Relaxed point defects in NbHf4NC4 (Cm)

Each is one defect in a periodic cell, named by the atoms that it adds and removes. Nearby atoms may have rearranged, and its site needn't be the most stable one. Unless it was free, the lattice is the bulk crystal's, which may come from another functional.

Cu in place of one Hf atom (C32CuHf31N8Nb8), relaxed in r2SCAN:
80
Lattice="-0.0186 0 10.2639 -5.1296 -9.146 -5.1227 0.0371 -18.292 -20.5277" pbc="T T T"
Hf -4.032 -25.18 -23.637
Hf -3.044 -22.861 -21.566
Nb 0.033 -18.292 -20.516
Hf -2.001 -20.573 -19.51
C -4.078 -25.15 -18.482
Hf -4.061 -22.863 -18.492
C -4.095 -20.571 -18.475
Hf -0.979 -18.292 -17.458
N -3.037 -22.858 -16.425
Hf -3.06 -20.571 -16.44
N -3.019 -18.292 -16.433
C -5.086 -25.149 -15.391
C -5.101 -20.582 -15.386
Nb -0.021 -16.016 -15.4
C -2.01 -20.587 -14.403
Hf -2.01 -18.292 -14.379
C -2.01 -15.997 -14.403
C -4.09 -22.868 -13.34
Hf -4.066 -20.57 -13.347
C -4.086 -18.292 -13.345
Hf -4.066 -16.015 -13.347
C -0.998 -18.292 -12.319
Hf -0.961 -16.015 -12.319
C -0.997 -13.717 -12.296
N -3.025 -20.576 -11.303
Hf -3.031 -18.292 -11.306
N -3.025 -16.008 -11.303
Hf -3.063 -13.723 -11.302
C -5.109 -22.86 -10.262
C -5.048 -18.292 -10.296
C -5.109 -13.724 -10.262
Nb -0.024 -13.743 -10.255
C -2.018 -18.292 -9.27
C -2.018 -13.723 -9.269
Hf -2.019 -16.011 -9.246
Hf -2.02 -11.436 -9.232
Hf -4.107 -18.292 -8.259
C -4.113 -16.013 -8.211
Hf -4.079 -13.721 -8.229
C -4.097 -11.435 -8.219
C -1.013 -16.004 -7.173
Hf -0.99 -13.712 -7.17
C -1.016 -11.428 -7.164
Hf -1.001 -9.146 -7.128
N -3.114 -9.146 -6.28
Hf -3.078 -16.013 -6.176
N -3.056 -13.726 -6.162
Hf -3.065 -11.368 -6.159
C -5.119 -16.002 -5.122
C -5.104 -11.435 -5.127
Nb -0.107 -11.389 -5.091
Nb -0.107 -6.903 -5.091
Hf -2.042 -13.737 -4.108
C -1.996 -11.455 -4.149
C -1.996 -6.837 -4.149
Cu -2.101 -9.146 -3.597
C -4.108 -13.716 -3.076
Hf -4.07 -11.404 -3.109
C -4.15 -9.146 -3.077
Hf -1.005 -11.42 -2.061
Hf -1.005 -6.872 -2.061
C -1.015 -4.575 -2.032
C -0.96 -9.146 -1.918
N -3.058 -11.433 -1.039
Hf -3.093 -9.146 -1.044
N -3.058 -6.859 -1.039
C -5.135 -9.146 -0.013
Nb -0.084 -9.146 0.016
Nb -0.042 -4.549 0.009
C -2.033 -9.146 0.993
Hf -2.039 -6.856 1.032
C -2.036 -4.569 0.995
Hf -4.101 -9.146 2.011
C -1.035 -6.864 3.1
Hf -1.008 -4.58 3.094
C -1.032 -2.288 3.091
Hf -3.083 -6.924 4.105
Nb -0.058 -2.276 5.128
Hf -2.061 -4.555 6.156
Hf -0.998 -2.277 8.209

Cu in place of one Nb atom (C32CuHf32N8Nb7), relaxed in r2SCAN:
80
Lattice="-0.0186 0 10.2639 -5.1296 -9.146 -5.1227 0.0371 -18.292 -20.5277" pbc="T T T"
Hf -4.054 -25.175 -23.648
Hf -3.04 -22.867 -21.562
C -5.088 -22.865 -20.518
Hf -1.987 -20.557 -19.504
C -4.078 -25.152 -18.457
Hf -4.058 -22.869 -18.481
C -4.082 -20.583 -18.468
Hf -0.936 -18.292 -17.486
N -3.023 -22.855 -16.425
Hf -3.05 -20.57 -16.436
N -3.032 -18.292 -16.418
C -5.081 -25.029 -15.39
C -5.093 -20.582 -15.388
Nb -0.014 -16.017 -15.382
C -1.998 -20.582 -14.402
Hf -2.007 -18.292 -14.374
C -1.998 -16.002 -14.402
Hf -4.061 -20.575 -13.353
C -4.073 -18.292 -13.353
Hf -4.061 -16.009 -13.353
C -4.084 -22.865 -13.333
C -1.026 -18.292 -12.371
Hf -0.959 -16.029 -12.286
C -1.001 -13.715 -12.297
N -3.032 -20.578 -11.286
Hf -3.034 -18.292 -11.289
N -3.032 -16.006 -11.286
Hf -3.059 -13.718 -11.298
C -5.111 -18.292 -10.256
Cu -0.446 -18.292 -10.327
C -5.106 -13.72 -10.254
Nb -0.043 -13.698 -10.251
C -2.011 -13.714 -9.264
C -2.129 -18.292 -9.205
Hf -2.005 -16.027 -9.24
Hf -2.02 -11.423 -9.222
Hf -4.099 -18.292 -8.222
C -4.101 -16.001 -8.204
Hf -4.077 -13.715 -8.217
C -4.097 -11.432 -8.193
C -1.003 -16.011 -7.177
Hf -0.982 -13.722 -7.173
C -0.996 -11.435 -7.162
Hf -0.961 -9.146 -7.17
Hf -3.069 -16.014 -6.172
N -3.042 -13.729 -6.161
Hf -3.081 -11.402 -6.159
N -2.93 -9.146 -6.216
C -5.112 -16.002 -5.124
C -5.099 -11.555 -5.126
Nb -0.045 -11.43 -5.116
Nb -0.045 -6.862 -5.116
Hf -2.034 -13.72 -4.104
C -2.027 -11.431 -4.133
Hf -2.069 -9.146 -4.114
C -2.027 -6.861 -4.133
C -4.102 -13.719 -3.069
Hf -4.091 -11.409 -3.12
C -4.046 -9.146 -2.995
Hf -1.003 -11.425 -2.041
C -1.015 -9.146 -2.023
Hf -1.003 -6.867 -2.041
C -1.02 -4.577 -2.033
N -3.059 -11.435 -1.015
Hf -3.084 -9.146 -1.012
N -3.059 -6.857 -1.015
C -5.123 -9.146 0.01
Nb -0.053 -9.146 0.022
Nb -0.061 -4.594 0.013
C -2.017 -9.146 1.006
Hf -2.038 -6.869 1.042
C -2.03 -4.578 1
Hf -4.101 -9.146 2.082
C -1.015 -6.857 3.102
Hf -1 -4.57 3.09
C -1.021 -2.281 3.087
Hf -3.1 -6.89 4.105
Nb -0.051 -2.275 5.146
Hf -2.053 -4.572 6.159
Hf -0.996 -2.263 8.242

Cu in place of one C atom (C31CuHf32N8Nb8), relaxed in r2SCAN:
80
Lattice="-0.0186 0 10.2639 -5.1296 -9.146 -5.1227 0.0371 -18.292 -20.5277" pbc="T T T"
Hf -4.061 -25.132 -23.617
Hf -3.038 -22.871 -21.563
C -5.099 -22.901 -20.52
Hf -2.021 -20.576 -19.501
C -4.082 -25.155 -18.471
Hf -4.057 -22.873 -18.472
C -4.075 -20.589 -18.456
Hf -0.95 -18.292 -17.437
N -3.04 -22.868 -16.418
Hf -3.055 -20.617 -16.426
N -3.025 -18.292 -16.402
C -5.1 -25.148 -15.389
C -5.101 -20.581 -15.39
Nb -0.026 -15.964 -15.382
C -2.007 -20.577 -14.397
Hf -2.012 -18.292 -14.395
C -2.007 -16.007 -14.397
C -4.093 -22.862 -13.34
Hf -4.076 -20.58 -13.345
C -4.086 -18.292 -13.343
Hf -4.076 -16.004 -13.345
C -0.985 -18.292 -12.313
Hf -0.971 -15.989 -12.308
C -1 -13.717 -12.294
Hf -2.935 -18.292 -11.368
N -3.021 -20.593 -11.305
N -3.021 -15.992 -11.305
Hf -3.057 -13.713 -11.299
Cu -5.09 -18.292 -10.243
Nb -0.028 -18.292 -10.246
Nb -0.041 -13.723 -10.249
C -2.009 -18.292 -9.258
C -2.016 -13.723 -9.267
Hf -2.039 -16.008 -9.237
Hf -2.028 -11.449 -9.243
C -4.093 -15.995 -8.193
Hf -4.076 -13.711 -8.208
C -4.1 -11.429 -8.207
Hf -4.002 -18.292 -8.061
Hf -1.054 -9.146 -7.305
C -1.01 -16.007 -7.164
Hf -0.987 -13.724 -7.195
C -1.016 -11.44 -7.172
Hf -3.074 -15.967 -6.162
N -3.059 -13.716 -6.154
Hf -3.057 -11.436 -6.164
N -3.063 -9.146 -6.159
C -5.119 -16.003 -5.126
Nb -0.032 -11.609 -5.117
C -5.119 -11.436 -5.125
Nb -0.032 -6.683 -5.117
Hf -2.048 -13.725 -4.096
C -2.039 -11.445 -4.123
C -2.039 -6.848 -4.123
Hf -2.164 -9.146 -4.045
C -4.112 -13.723 -3.076
Hf -4.099 -11.452 -3.09
C -4.112 -9.146 -3.059
Hf -0.994 -11.434 -2.058
Hf -0.994 -6.858 -2.058
C -1.027 -9.146 -2.034
C -1.018 -4.575 -2.03
N -3.061 -11.43 -1.025
Hf -3.085 -9.146 -1.016
N -3.061 -6.862 -1.025
C -5.136 -13.683 0.008
C -5.128 -9.146 0.007
Nb -0.045 -9.146 0.013
Nb -0.059 -4.569 0.015
C -2.049 -9.146 0.995
Hf -2.046 -6.843 1.021
C -2.035 -4.569 0.997
Hf -4.116 -9.146 2.032
C -1.035 -6.852 3.092
Hf -1.006 -4.568 3.069
C -1.029 -2.285 3.1
Hf -3.075 -6.856 4.1
Nb -0.063 -2.328 5.146
Hf -2.066 -4.567 6.168
Hf -1.008 -2.303 8.219

Cu in place of one N atom (C32CuHf32N7Nb8), relaxed in r2SCAN:
80
Lattice="-0.0186 0 10.2639 -5.1296 -9.146 -5.1227 0.0371 -18.292 -20.5277" pbc="T T T"
Hf -4.044 -25.134 -23.622
Hf -3.043 -22.864 -21.563
C -5.09 -22.868 -20.526
Hf -2.006 -20.578 -19.482
C -4.08 -25.153 -18.464
Hf -4.065 -22.877 -18.515
C -4.086 -20.594 -18.485
Hf -0.858 -18.292 -17.49
N -3.034 -22.898 -16.424
Hf -3.046 -20.768 -16.432
Cu -3.12 -18.292 -16.399
C -5.098 -25.156 -15.386
Nb -0.041 -16.002 -15.383
C -1.997 -20.593 -14.383
C -1.997 -15.991 -14.383
Hf -1.932 -18.292 -14.233
Hf -4.063 -20.571 -13.371
Hf -4.063 -16.014 -13.371
C -4.083 -22.861 -13.331
C -4.093 -18.292 -13.315
C -0.993 -18.292 -12.282
Hf -0.974 -15.988 -12.294
C -1.003 -13.715 -12.294
N -3.04 -20.588 -11.288
Hf -3.061 -18.292 -11.302
N -3.04 -15.996 -11.288
Hf -3.062 -13.72 -11.3
Nb -0.034 -18.292 -10.255
C -5.108 -13.716 -10.262
Nb -0.049 -13.717 -10.252
C 0.015 -11.447 -10.26
C -2.013 -18.292 -9.283
C -2.021 -13.723 -9.27
Hf -2.024 -16.006 -9.218
Hf -2.029 -11.449 -9.234
Hf -4.143 -18.292 -8.37
Hf -4.083 -13.707 -8.251
C -4.105 -15.991 -8.221
C -4.099 -11.431 -8.2
C -0.999 -15.994 -7.168
Hf -0.961 -13.703 -7.183
C -1.014 -11.433 -7.167
Hf -0.986 -9.146 -7.167
Hf -3.065 -15.816 -6.168
N -3.053 -13.686 -6.16
Hf -3.072 -11.437 -6.168
N -3.051 -9.146 -6.156
C 0.008 -9.146 -5.156
Nb -0.042 -11.459 -5.119
C -5.116 -11.428 -5.122
Nb -0.042 -6.833 -5.119
Hf -2.023 -13.707 -4.076
C -2.025 -11.434 -4.136
Hf -2.049 -9.146 -4.11
C -2.025 -6.858 -4.136
C -4.101 -13.723 -3.067
Hf -4.081 -11.45 -3.094
C -4.096 -9.146 -3.076
Hf -0.98 -11.422 -2.04
C -1.038 -9.146 -2.046
Hf -0.98 -6.87 -2.04
C -1.021 -4.577 -2.03
N -3.059 -11.439 -1.026
Hf -3.081 -9.146 -1.033
N -3.059 -6.853 -1.026
C -5.115 -9.146 0.011
C -0.004 -6.845 0.004
Nb -0.067 -4.576 0.012
Nb -0.168 -9.146 0.076
C -2.067 -9.146 1.014
Hf -2.048 -6.843 1.03
C -2.039 -4.569 0.994
Hf -4.086 -9.146 2.053
C -1.032 -6.859 3.096
Hf -0.98 -4.589 3.081
C -1.017 -2.298 3.096
Hf -3.091 -6.855 4.096
Nb -0.078 -2.29 5.145
Hf -2.042 -4.585 6.188
Hf -1.011 -2.304 8.234
